Relaxed structures from a DFT study of Ti in place of Al at the 180° domain wall on (21-30) in wurtzite AlN

They can include metastable forms and reference structures, such as a clean host or a free molecule. Learned potentials proposed many of the starting structures, and made any amorphous part.

The defect with the wall at one place (Al107N108Ti, charge +1), relaxed in r2SCAN+rVV10:
216
Lattice="9.9454 0 0 0 8.2116 0 -0.0002 2.931 27.5021" pbc="T T T"
N 2.643 0.24 0.374
N 7.615 0.24 0.374
Al 4.557 0.252 0.378
Al 9.53 0.252 0.378
N 0.156 1.982 0.713
Al 2.071 1.97 0.714
N 5.128 1.982 0.713
Al 7.043 1.97 0.714
N 2.64 5.527 1.396
Al 4.56 5.529 1.401
N 7.612 5.527 1.396
Al 9.532 5.529 1.401
N 0.171 7.278 1.708
Al 2.057 7.272 1.697
N 5.143 7.278 1.709
Al 7.029 7.272 1.697
N 2.654 2.59 2.388
Al 4.544 2.588 2.379
N 7.627 2.59 2.387
Al 9.517 2.588 2.378
N 0.169 4.34 2.725
Al 2.06 4.345 2.716
N 5.141 4.34 2.727
Al 7.032 4.345 2.716
N 2.651 7.866 3.399
Al 4.547 7.868 3.398
N 7.623 7.866 3.399
Al 9.519 7.868 3.397
N 0.165 1.413 3.738
Al 2.062 1.412 3.734
N 5.137 1.414 3.74
Al 7.035 1.412 3.734
N 2.652 4.93 4.418
Al 4.548 4.93 4.414
N 7.624 4.93 4.418
Al 9.52 4.93 4.411
Al 2.064 6.691 4.743
Al 7.036 6.69 4.743
N 0.165 6.689 4.751
N 5.138 6.69 4.753
N 2.652 1.999 5.434
Al 4.549 1.999 5.425
N 7.624 1.999 5.433
Al 9.521 1.998 5.422
N 0.166 3.757 5.769
Al 2.063 3.758 5.761
N 5.137 3.757 5.774
Al 7.034 3.758 5.761
N 2.651 7.277 6.446
Al 4.549 7.277 6.438
N 7.624 7.277 6.446
Al 9.521 7.277 6.434
N 0.165 0.824 6.784
Al 2.063 0.824 6.775
N 5.137 0.824 6.787
Al 7.034 0.824 6.774
Al 9.521 4.346 7.446
N 2.651 4.345 7.466
Al 4.549 4.345 7.457
N 7.623 4.344 7.465
N 0.165 6.103 7.798
Al 2.062 6.105 7.786
N 5.136 6.105 7.803
Al 7.032 6.104 7.785
N 2.649 1.409 8.481
Al 4.547 1.411 8.468
N 7.622 1.409 8.479
Al 9.519 1.411 8.46
N 0.165 3.17 8.811
Al 2.062 3.167 8.798
N 5.133 3.169 8.824
Al 7.028 3.166 8.798
N 2.654 6.693 9.492
Al 4.546 6.689 9.488
N 7.626 6.693 9.492
Al 9.516 6.688 9.477
N 0.169 8.442 9.824
Al 2.061 8.445 9.823
N 5.136 8.447 9.835
Al 7.025 8.445 9.821
N 2.655 3.757 10.513
Al 4.548 3.764 10.51
N 7.626 3.758 10.507
Al 9.502 3.785 10.468
N 0.153 5.512 10.824
Al 2.078 5.51 10.807
N 5.121 5.51 10.828
Al 7.039 5.51 10.806
N 2.639 9.048 11.512
N 7.612 9.049 11.503
Al 9.514 9.032 11.475
Al 4.563 9.06 11.501
N 0.15 2.574 11.807
Al 2.095 2.564 11.812
Al 7.04 2.569 11.822
N 5.129 2.586 11.858
Al 0.262 6.149 12.578
N 2.168 6.106 12.601
Al 5.224 6.117 12.597
N 7.141 6.109 12.596
Al 2.749 7.838 12.944
N 4.658 7.849 12.942
Al 7.704 7.842 12.941
N 9.627 7.864 12.941
Ti 0.19 3.177 13.615
N 2.135 3.179 13.626
Al 5.247 3.181 13.631
N 7.201 3.175 13.613
Al 2.762 4.95 13.937
N 4.646 4.923 13.936
Al 7.697 4.95 13.936
N 9.611 4.983 13.945
Al 0.277 8.415 14.622
Al 5.238 8.447 14.615
N 7.131 8.45 14.618
N 2.161 8.452 14.618
Al 2.76 1.984 14.976
N 4.649 2.001 14.95
Al 7.694 1.985 14.975
N 9.612 1.963 14.993
N 2.166 5.518 15.63
Al 5.236 5.521 15.646
N 7.135 5.517 15.631
Al 0.278 5.535 15.677
Al 2.758 7.278 15.988
N 4.651 7.279 15.97
Al 7.719 7.277 15.986
N 9.62 7.279 15.982
Al 0.276 2.585 16.703
N 2.165 2.582 16.651
Al 5.236 2.585 16.666
N 7.134 2.582 16.653
Al 2.756 4.345 17
N 4.65 4.344 16.985
Al 7.719 4.344 16.998
N 9.622 4.341 16.986
Al 0.265 7.864 17.687
N 2.162 7.863 17.666
Al 5.238 7.862 17.677
N 7.135 7.863 17.666
Al 2.754 9.619 18.022
N 4.649 9.622 18.004
Al 7.72 9.62 18.022
N 9.619 9.62 18.016
Al 0.264 4.931 18.7
N 2.16 4.929 18.679
Al 5.237 4.931 18.693
N 7.135 4.929 18.679
Al 2.751 6.689 19.032
N 4.648 6.689 19.018
Al 7.721 6.689 19.032
N 9.619 6.688 19.021
Al 0.264 10.208 19.72
N 2.16 10.208 19.699
Al 5.236 10.209 19.71
N 7.132 10.208 19.7
Al 2.75 3.756 20.046
N 4.647 3.756 20.033
Al 7.721 3.756 20.046
N 9.619 3.756 20.036
Al 0.262 7.275 20.726
N 2.16 7.276 20.713
Al 5.235 7.276 20.723
N 7.132 7.276 20.713
Al 2.749 9.034 21.063
N 4.646 9.035 21.052
Al 7.72 9.034 21.063
N 9.618 9.033 21.056
Al 0.262 4.343 21.739
N 2.159 4.343 21.727
Al 5.235 4.343 21.736
N 7.132 4.343 21.727
Al 2.749 6.101 22.075
N 4.646 6.101 22.066
Al 7.721 6.101 22.075
N 9.618 6.101 22.067
N 2.16 9.622 22.747
N 7.132 9.622 22.747
Al 0.261 9.621 22.757
Al 5.234 9.621 22.755
Al 2.75 3.17 23.085
N 4.646 3.17 23.081
Al 7.722 3.17 23.086
N 9.618 3.17 23.082
Al 0.263 6.688 23.765
N 2.16 6.686 23.76
Al 5.235 6.689 23.764
N 7.132 6.686 23.76
Al 2.751 8.444 24.101
N 4.647 8.446 24.1
Al 7.723 8.444 24.101
N 9.619 8.445 24.101
Al 0.265 3.755 24.783
N 2.156 3.76 24.772
Al 5.238 3.755 24.782
N 7.129 3.76 24.773
Al 2.753 5.512 25.12
N 4.643 5.511 25.112
Al 7.726 5.512 25.12
N 9.616 5.51 25.112
Al 0.268 9.04 25.802
N 2.155 9.034 25.791
Al 5.241 9.04 25.801
N 7.127 9.034 25.791
Al 2.738 10.783 26.098
N 4.658 10.785 26.103
Al 7.71 10.783 26.098
N 9.63 10.785 26.103
Al 0.254 6.13 26.784
N 2.169 6.118 26.786
Al 5.227 6.13 26.784
N 7.142 6.118 26.786
Al 2.741 7.849 27.121
Al 7.713 7.849 27.121
N 4.655 7.86 27.126
N 9.627 7.859 27.125

The defect with the wall at one place (Al107N108Ti, charge +1), relaxed in r2SCAN+rVV10:
216
Lattice="9.9454 0 0 0 8.2116 0 -0.0002 2.931 27.5021" pbc="T T T"
N 2.643 0.241 0.374
N 7.615 0.241 0.374
Al 4.557 0.252 0.378
Al 9.53 0.252 0.378
N 0.156 1.982 0.713
Al 2.071 1.97 0.715
N 5.128 1.983 0.714
Al 7.043 1.971 0.715
N 2.64 5.527 1.396
Al 4.56 5.529 1.401
N 7.612 5.527 1.396
Al 9.532 5.529 1.4
N 0.171 7.278 1.708
Al 2.057 7.272 1.698
N 5.143 7.278 1.709
Al 7.029 7.272 1.698
N 2.654 2.59 2.388
Al 4.544 2.588 2.379
N 7.627 2.59 2.388
Al 9.517 2.588 2.378
N 0.169 4.341 2.725
Al 2.06 4.346 2.715
N 5.141 4.341 2.727
Al 7.032 4.346 2.715
N 2.651 7.866 3.4
Al 4.547 7.868 3.399
N 7.623 7.866 3.399
Al 9.519 7.868 3.397
N 0.165 1.413 3.739
Al 2.062 1.412 3.735
N 5.137 1.414 3.74
Al 7.035 1.412 3.734
N 2.652 4.931 4.417
Al 4.548 4.931 4.413
N 7.624 4.931 4.417
Al 9.52 4.931 4.41
Al 2.064 6.691 4.744
Al 7.036 6.691 4.744
N 0.165 6.69 4.752
N 5.138 6.691 4.754
N 2.651 1.999 5.434
Al 4.549 1.999 5.425
N 7.624 1.999 5.433
Al 9.521 1.998 5.422
N 0.166 3.757 5.767
Al 2.063 3.758 5.759
N 5.138 3.758 5.772
Al 7.034 3.758 5.759
N 2.651 7.278 6.448
Al 4.548 7.278 6.439
N 7.624 7.278 6.447
Al 9.521 7.278 6.435
N 0.165 0.825 6.785
Al 2.062 0.825 6.776
N 5.137 0.825 6.789
Al 7.034 0.825 6.775
Al 9.52 4.346 7.443
N 2.652 4.346 7.463
Al 4.548 4.345 7.454
N 7.623 4.345 7.462
N 0.165 6.102 7.798
Al 2.063 6.104 7.789
N 5.136 6.104 7.803
Al 7.033 6.104 7.788
N 2.649 1.412 8.483
Al 4.548 1.411 8.472
N 7.622 1.412 8.481
Al 9.52 1.411 8.464
N 0.165 3.173 8.807
Al 2.062 3.172 8.797
N 5.134 3.172 8.82
Al 7.028 3.171 8.797
N 2.648 6.687 9.497
Al 4.546 6.691 9.483
N 7.622 6.688 9.494
Al 9.518 6.691 9.471
N 0.164 8.446 9.83
Al 2.062 8.444 9.816
N 5.132 8.449 9.839
Al 7.026 8.445 9.815
N 2.652 3.764 10.509
Al 4.55 3.759 10.505
N 7.624 3.762 10.504
Al 9.505 3.779 10.464
N 0.164 5.517 10.848
Al 2.059 5.52 10.846
Al 7.023 5.518 10.838
N 5.136 5.514 10.85
N 2.654 9.034 11.53
Al 4.547 9.038 11.53
N 7.626 9.034 11.523
Al 9.503 9.011 11.507
N 0.148 2.57 11.8
Al 2.101 2.567 11.803
Al 7.041 2.571 11.813
N 5.124 2.579 11.85
N 2.638 6.113 12.53
Al 4.557 6.13 12.515
N 7.61 6.123 12.52
Al 9.514 6.161 12.492
Al 2.078 7.849 12.859
N 0.158 7.874 12.865
N 5.122 7.862 12.867
Al 7.033 7.857 12.856
Ti 0.194 3.18 13.608
N 2.139 3.172 13.619
Al 5.247 3.182 13.622
N 7.195 3.17 13.605
Al 2.752 4.924 13.971
N 4.664 4.909 13.956
Al 7.676 4.931 13.959
N 9.63 4.965 13.964
N 2.174 8.454 14.642
N 7.146 8.452 14.638
Al 0.261 8.425 14.658
Al 5.222 8.454 14.65
N 4.648 2.004 14.948
Al 2.764 1.976 14.972
Al 7.698 1.98 14.969
N 9.61 1.968 14.992
N 2.162 5.519 15.636
Al 5.239 5.519 15.641
N 7.132 5.521 15.634
Al 0.279 5.533 15.675
Al 2.759 7.278 15.983
N 4.646 7.273 15.973
Al 7.721 7.279 15.981
N 9.615 7.271 15.986
N 2.166 2.583 16.648
N 7.135 2.585 16.648
Al 0.277 2.588 16.703
Al 5.237 2.588 16.665
Al 2.757 4.343 17.005
N 4.651 4.346 16.988
Al 7.72 4.344 17.001
N 9.621 4.342 16.989
Al 0.267 7.863 17.691
N 2.162 7.861 17.666
Al 5.239 7.861 17.68
N 7.135 7.861 17.666
Al 2.753 9.618 18.019
N 4.649 9.621 18.001
Al 7.719 9.62 18.018
N 9.619 9.62 18.014
Al 0.264 4.931 18.701
N 2.16 4.929 18.681
Al 5.237 4.931 18.694
N 7.135 4.93 18.68
Al 2.751 6.689 19.033
N 4.647 6.689 19.02
Al 7.721 6.689 19.032
N 9.619 6.688 19.024
Al 0.264 10.208 19.719
N 2.16 10.208 19.698
Al 5.236 10.208 19.709
N 7.133 10.208 19.698
Al 2.75 3.756 20.046
N 4.647 3.756 20.034
Al 7.721 3.756 20.046
N 9.619 3.755 20.037
Al 0.263 7.275 20.727
N 2.16 7.276 20.714
Al 5.235 7.276 20.724
N 7.132 7.276 20.714
Al 2.749 9.034 21.062
N 4.646 9.035 21.051
Al 7.72 9.034 21.062
N 9.618 9.033 21.056
Al 0.262 4.342 21.739
N 2.159 4.343 21.727
Al 5.235 4.342 21.737
N 7.132 4.343 21.727
Al 2.749 6.101 22.075
N 4.646 6.101 22.066
Al 7.721 6.101 22.075
N 9.618 6.1 22.068
N 2.16 9.622 22.747
N 7.132 9.622 22.747
Al 0.261 9.621 22.757
Al 5.234 9.621 22.754
Al 2.75 3.17 23.086
N 4.646 3.17 23.081
Al 7.722 3.17 23.086
N 9.619 3.17 23.082
Al 0.263 6.688 23.765
N 2.16 6.686 23.76
Al 5.235 6.688 23.764
N 7.133 6.686 23.76
Al 2.751 8.444 24.101
N 4.647 8.446 24.1
Al 7.723 8.444 24.101
N 9.619 8.445 24.101
Al 0.265 3.755 24.784
N 2.156 3.76 24.773
Al 5.238 3.755 24.783
N 7.129 3.76 24.773
Al 2.753 5.512 25.12
N 4.643 5.511 25.112
Al 7.726 5.512 25.12
N 9.616 5.51 25.113
Al 0.269 9.04 25.801
N 2.155 9.034 25.79
Al 5.241 9.04 25.801
N 7.127 9.034 25.79
Al 2.738 10.783 26.098
N 4.658 10.785 26.103
Al 7.71 10.783 26.098
N 9.63 10.785 26.103
Al 0.254 6.13 26.785
N 2.169 6.118 26.786
Al 5.227 6.13 26.784
N 7.142 6.118 26.786
Al 2.741 7.849 27.12
Al 7.713 7.849 27.12
N 4.655 7.86 27.125
N 9.627 7.86 27.125

The defect with the wall at one place (Al107N108Ti, charge +1), relaxed in r2SCAN+rVV10:
216
Lattice="9.9454 0 0 0 8.2116 0 -0.0002 2.931 27.5021" pbc="T T T"
N 2.646 0.241 0.376
N 7.619 0.241 0.376
Al 4.56 0.251 0.38
Al 9.533 0.251 0.38
N 0.159 1.982 0.714
Al 2.074 1.971 0.716
N 5.132 1.983 0.715
Al 7.046 1.971 0.716
N 2.644 5.527 1.398
Al 4.563 5.529 1.403
N 7.616 5.527 1.398
Al 9.536 5.529 1.402
N 0.174 7.278 1.71
Al 2.06 7.272 1.7
N 5.147 7.278 1.711
Al 7.032 7.272 1.7
N 2.658 2.59 2.389
Al 4.548 2.588 2.38
N 7.631 2.59 2.389
Al 9.521 2.588 2.379
N 0.173 4.34 2.727
Al 2.064 4.346 2.717
N 5.145 4.341 2.728
Al 7.036 4.346 2.717
N 2.655 7.866 3.401
Al 4.551 7.868 3.4
N 7.627 7.866 3.401
Al 9.523 7.868 3.399
N 0.169 1.413 3.739
Al 2.066 1.412 3.735
N 5.141 1.414 3.741
Al 7.038 1.412 3.735
N 2.656 4.931 4.419
Al 4.552 4.931 4.415
N 7.628 4.931 4.419
Al 9.524 4.931 4.412
Al 2.068 6.691 4.746
Al 7.04 6.691 4.746
N 0.169 6.689 4.754
N 5.142 6.69 4.755
N 2.656 1.999 5.434
Al 4.553 1.999 5.426
N 7.628 2 5.434
Al 9.525 1.998 5.423
N 0.17 3.757 5.769
Al 2.068 3.758 5.762
N 5.142 3.758 5.774
Al 7.038 3.758 5.762
N 2.655 7.277 6.449
Al 4.553 7.277 6.44
N 7.628 7.277 6.449
Al 9.525 7.277 6.437
N 0.169 0.824 6.785
Al 2.067 0.824 6.775
N 5.141 0.825 6.788
Al 7.038 0.824 6.775
Al 9.524 4.346 7.445
N 2.655 4.345 7.465
Al 4.552 4.346 7.455
N 7.627 4.345 7.465
N 0.169 6.102 7.801
Al 2.067 6.104 7.791
N 5.14 6.104 7.806
Al 7.037 6.104 7.791
N 2.653 1.412 8.48
Al 4.551 1.411 8.469
N 7.627 1.412 8.48
Al 9.524 1.41 8.463
N 0.168 3.171 8.81
Al 2.067 3.171 8.803
N 5.139 3.17 8.821
Al 7.034 3.17 8.801
N 2.652 6.689 9.499
Al 4.551 6.691 9.488
N 7.627 6.69 9.498
Al 9.524 6.689 9.478
N 0.168 8.447 9.827
Al 2.066 8.449 9.817
Al 7.032 8.449 9.815
N 5.138 8.452 9.837
N 2.653 3.758 10.511
Al 4.553 3.762 10.499
N 7.623 3.756 10.511
Al 9.513 3.776 10.466
Al 2.065 5.517 10.839
Al 7.028 5.518 10.835
N 0.164 5.517 10.856
N 5.136 5.518 10.855
N 2.658 9.038 11.524
Al 4.551 9.03 11.525
N 7.627 9.04 11.524
Al 9.512 9.008 11.503
N 0.175 2.568 11.822
Al 2.091 2.578 11.845
Al 7.024 2.577 11.841
N 5.137 2.584 11.876
N 2.657 6.105 12.546
Al 4.547 6.11 12.545
N 7.628 6.104 12.543
Al 9.508 6.137 12.527
Al 2.083 7.858 12.85
Al 7.039 7.855 12.847
N 0.156 7.868 12.86
N 5.125 7.855 12.862
Al 4.539 3.196 13.541
N 7.648 3.187 13.541
N 2.591 3.179 13.553
Ti 9.594 3.191 13.553
Al 2.111 4.943 13.892
N 5.122 4.922 13.883
Al 7.034 4.941 13.879
N 0.16 4.979 13.899
N 2.172 8.445 14.638
N 7.149 8.448 14.63
Al 5.226 8.459 14.641
Al 0.269 8.424 14.65
Al 2.746 1.96 14.997
N 4.659 1.987 14.97
Al 7.69 1.955 15.004
N 9.637 1.96 15.012
Al 0.274 5.543 15.714
N 2.182 5.525 15.665
Al 5.227 5.526 15.676
N 7.151 5.521 15.651
Al 2.768 7.275 15.981
N 4.651 7.278 15.971
Al 7.727 7.269 15.975
N 9.616 7.278 15.985
Al 0.284 2.59 16.704
N 2.164 2.585 16.657
Al 5.239 2.587 16.658
N 7.136 2.589 16.651
Al 2.762 4.342 17.003
N 4.65 4.34 16.991
Al 7.726 4.349 16.997
N 9.621 4.339 16.996
Al 0.271 7.869 17.692
N 2.166 7.864 17.665
Al 5.243 7.865 17.68
N 7.14 7.864 17.662
Al 2.759 9.618 18.024
N 4.654 9.624 18.003
Al 7.723 9.619 18.023
N 9.621 9.623 18.018
Al 0.268 4.931 18.708
N 2.163 4.928 18.683
Al 5.241 4.929 18.698
N 7.138 4.929 18.681
Al 2.753 6.689 19.032
N 4.651 6.689 19.018
Al 7.723 6.69 19.03
N 9.623 6.689 19.022
Al 0.267 10.208 19.722
N 2.163 10.208 19.701
Al 5.238 10.209 19.711
N 7.135 10.209 19.7
Al 2.753 3.756 20.049
N 4.649 3.756 20.037
Al 7.723 3.757 20.048
N 9.621 3.755 20.04
Al 0.265 7.276 20.728
N 2.163 7.275 20.714
Al 5.238 7.276 20.724
N 7.135 7.276 20.713
Al 2.752 9.034 21.064
N 4.649 9.035 21.053
Al 7.723 9.034 21.064
N 9.621 9.033 21.058
Al 0.265 4.343 21.743
N 2.162 4.343 21.73
Al 5.237 4.343 21.739
N 7.134 4.343 21.73
Al 2.751 6.102 22.076
N 4.648 6.101 22.067
Al 7.723 6.102 22.076
N 9.621 6.101 22.069
N 2.162 9.622 22.748
N 7.135 9.622 22.748
Al 0.264 9.621 22.759
Al 5.236 9.621 22.756
Al 2.753 3.17 23.088
N 4.649 3.17 23.083
Al 7.725 3.17 23.088
N 9.621 3.17 23.084
Al 0.265 6.689 23.767
N 2.163 6.686 23.761
Al 5.238 6.689 23.765
N 7.135 6.687 23.761
Al 2.753 8.444 24.103
N 4.649 8.446 24.101
Al 7.726 8.444 24.102
N 9.622 8.445 24.103
Al 0.268 3.755 24.785
N 2.159 3.76 24.775
Al 5.24 3.755 24.784
N 7.131 3.76 24.774
Al 2.756 5.513 25.122
N 4.646 5.511 25.113
Al 7.729 5.513 25.122
N 9.619 5.51 25.114
Al 0.271 9.04 25.803
N 2.157 9.034 25.792
Al 5.244 9.04 25.802
N 7.13 9.034 25.792
Al 2.741 10.783 26.1
N 4.66 10.785 26.105
Al 7.713 10.783 26.099
N 9.633 10.785 26.105
Al 0.257 6.13 26.786
N 2.172 6.118 26.788
Al 5.23 6.13 26.786
N 7.144 6.118 26.788
Al 2.744 7.849 27.122
Al 7.716 7.849 27.122
N 4.658 7.86 27.127
N 9.63 7.859 27.127

The defect with the wall at one place (Al107N108Ti, charge +1), relaxed in r2SCAN+rVV10:
216
Lattice="9.9454 0 0 0 8.2116 0 -0.0002 2.931 27.5021" pbc="T T T"
N 2.646 0.24 0.375
N 7.619 0.24 0.375
Al 4.56 0.252 0.38
Al 9.533 0.252 0.379
N 0.159 1.983 0.715
Al 2.074 1.97 0.716
N 5.131 1.983 0.715
Al 7.046 1.97 0.716
N 2.643 5.527 1.398
Al 4.563 5.529 1.403
N 7.615 5.527 1.398
Al 9.535 5.529 1.402
N 0.173 7.278 1.71
Al 2.059 7.272 1.699
N 5.146 7.278 1.711
Al 7.032 7.272 1.699
N 2.657 2.59 2.389
Al 4.547 2.588 2.381
N 7.629 2.59 2.389
Al 9.519 2.588 2.38
N 0.171 4.34 2.728
Al 2.062 4.346 2.718
N 5.144 4.341 2.729
Al 7.035 4.346 2.718
N 2.653 7.866 3.401
Al 4.549 7.868 3.4
N 7.625 7.866 3.401
Al 9.521 7.868 3.399
N 0.167 1.414 3.741
Al 2.064 1.412 3.736
N 5.139 1.414 3.742
Al 7.037 1.412 3.736
N 2.653 4.93 4.42
Al 4.549 4.931 4.415
N 7.626 4.93 4.42
Al 9.522 4.931 4.413
Al 2.066 6.691 4.746
Al 7.038 6.691 4.746
N 0.167 6.69 4.754
N 5.139 6.69 4.756
N 2.653 1.999 5.435
Al 4.55 1.999 5.427
N 7.626 1.999 5.435
Al 9.523 1.998 5.424
N 0.167 3.757 5.771
Al 2.065 3.758 5.763
N 5.139 3.757 5.775
Al 7.036 3.758 5.763
N 2.652 7.278 6.449
Al 4.55 7.278 6.44
N 7.625 7.278 6.449
Al 9.522 7.278 6.437
N 0.166 0.824 6.787
Al 2.064 0.825 6.777
N 5.138 0.825 6.79
Al 7.035 0.825 6.777
Al 9.521 4.346 7.448
N 2.652 4.345 7.467
Al 4.549 4.345 7.456
N 7.625 4.345 7.467
N 0.166 6.103 7.801
Al 2.064 6.104 7.791
N 5.137 6.104 7.804
Al 7.034 6.104 7.79
N 2.65 1.412 8.483
Al 4.547 1.412 8.471
N 7.623 1.412 8.483
Al 9.52 1.411 8.465
N 0.164 3.171 8.815
Al 2.064 3.171 8.805
N 5.136 3.171 8.823
Al 7.031 3.17 8.803
N 2.649 6.69 9.497
Al 4.547 6.691 9.485
N 7.624 6.69 9.496
Al 9.52 6.691 9.476
N 0.164 8.448 9.831
Al 2.064 8.449 9.822
N 5.135 8.45 9.837
Al 7.03 8.447 9.819
N 2.648 3.76 10.514
Al 4.548 3.762 10.503
N 7.62 3.758 10.515
Al 9.511 3.776 10.473
Al 2.062 5.522 10.839
Al 7.026 5.521 10.836
N 0.162 5.52 10.851
N 5.133 5.52 10.852
N 2.648 9.032 11.53
Al 4.547 9.031 11.52
N 7.62 9.034 11.529
Al 9.51 9.011 11.503
N 0.169 2.577 11.841
Al 2.094 2.578 11.848
Al 7.014 2.573 11.833
N 5.126 2.585 11.875
N 2.651 6.111 12.543
Al 4.545 6.106 12.54
N 7.625 6.107 12.542
Al 9.51 6.128 12.52
N 0.167 7.869 12.881
Al 2.063 7.865 12.886
N 5.138 7.86 12.884
Al 7.024 7.863 12.885
N 2.631 3.17 13.567
Al 4.538 3.174 13.571
N 7.625 3.169 13.563
Ti 9.551 3.177 13.577
Al 2.12 4.94 13.883
N 5.113 4.922 13.879
Al 7.024 4.945 13.871
N 0.162 4.963 13.886
Al 9.527 8.441 14.562
N 2.641 8.458 14.562
Al 4.56 8.469 14.559
N 7.619 8.46 14.558
N 0.167 1.972 14.932
Al 2.116 1.977 14.922
N 5.12 1.997 14.901
Al 7.026 1.964 14.917
N 7.147 5.513 15.646
Al 0.278 5.544 15.701
N 2.179 5.518 15.657
Al 5.229 5.529 15.669
Al 7.711 7.245 16.007
Al 2.754 7.252 16.011
N 4.665 7.263 15.992
N 9.631 7.262 16
Al 0.276 2.599 16.734
N 2.183 2.592 16.681
Al 5.228 2.596 16.697
N 7.152 2.589 16.67
Al 2.768 4.341 17.001
N 4.649 4.345 16.991
Al 7.73 4.337 16.989
N 9.622 4.343 16.989
Al 0.274 7.867 17.682
N 2.163 7.867 17.669
Al 5.247 7.865 17.675
N 7.137 7.866 17.667
Al 2.763 9.619 18.022
N 4.651 9.618 18.009
Al 7.728 9.622 18.014
N 9.621 9.618 18.016
Al 0.27 4.936 18.705
N 2.166 4.932 18.68
Al 5.246 4.935 18.698
N 7.142 4.931 18.676
Al 2.756 6.689 19.035
N 4.653 6.692 19.02
Al 7.727 6.689 19.033
N 9.625 6.692 19.022
Al 0.27 10.207 19.723
N 2.166 10.207 19.701
Al 5.243 10.208 19.715
N 7.139 10.207 19.698
Al 2.755 3.757 20.045
N 4.653 3.756 20.033
Al 7.726 3.756 20.043
N 9.624 3.755 20.035
Al 0.268 7.276 20.727
N 2.165 7.277 20.715
Al 5.24 7.276 20.724
N 7.138 7.276 20.714
Al 2.755 9.035 21.065
N 4.651 9.035 21.054
Al 7.725 9.035 21.063
N 9.623 9.033 21.057
Al 0.267 4.343 21.739
N 2.164 4.343 21.728
Al 5.24 4.343 21.737
N 7.137 4.343 21.726
Al 2.754 6.102 22.076
N 4.651 6.101 22.067
Al 7.726 6.101 22.075
N 9.623 6.101 22.068
N 2.164 9.622 22.749
N 7.137 9.622 22.748
Al 0.266 9.621 22.759
Al 5.239 9.621 22.757
Al 2.755 3.17 23.087
N 4.651 3.171 23.082
Al 7.727 3.17 23.086
N 9.623 3.17 23.083
Al 0.267 6.688 23.766
N 2.164 6.686 23.761
Al 5.24 6.688 23.765
N 7.137 6.686 23.76
Al 2.755 8.444 24.102
N 4.651 8.446 24.102
Al 7.728 8.444 24.102
N 9.624 8.445 24.102
Al 0.269 3.755 24.784
N 2.16 3.76 24.774
Al 5.242 3.755 24.784
N 7.133 3.76 24.773
Al 2.757 5.513 25.122
N 4.647 5.511 25.113
Al 7.73 5.513 25.121
N 9.62 5.511 25.113
Al 0.272 9.04 25.803
N 2.158 9.034 25.792
Al 5.245 9.04 25.803
N 7.131 9.034 25.792
Al 2.742 10.783 26.099
N 4.662 10.785 26.104
Al 7.714 10.783 26.099
N 9.634 10.785 26.104
Al 0.258 6.13 26.786
N 2.173 6.118 26.788
Al 5.23 6.13 26.786
N 7.145 6.118 26.787
Al 2.744 7.849 27.122
Al 7.716 7.849 27.122
N 4.659 7.86 27.127
N 9.631 7.86 27.127
